Relaxed crystal structures

HfTiTc (Imma), relaxed in r2SCAN:
{"group": "Imma", "cell": {"a": 5.166, "b": 5.546, "c": 7.301}, "sites": [["Hf", "4e", 0, 0.25, 0.6217], ["Ti", "4a", 0, 0, 0], ["Tc", "4c", 0.25, 0.25, 0.25]]}
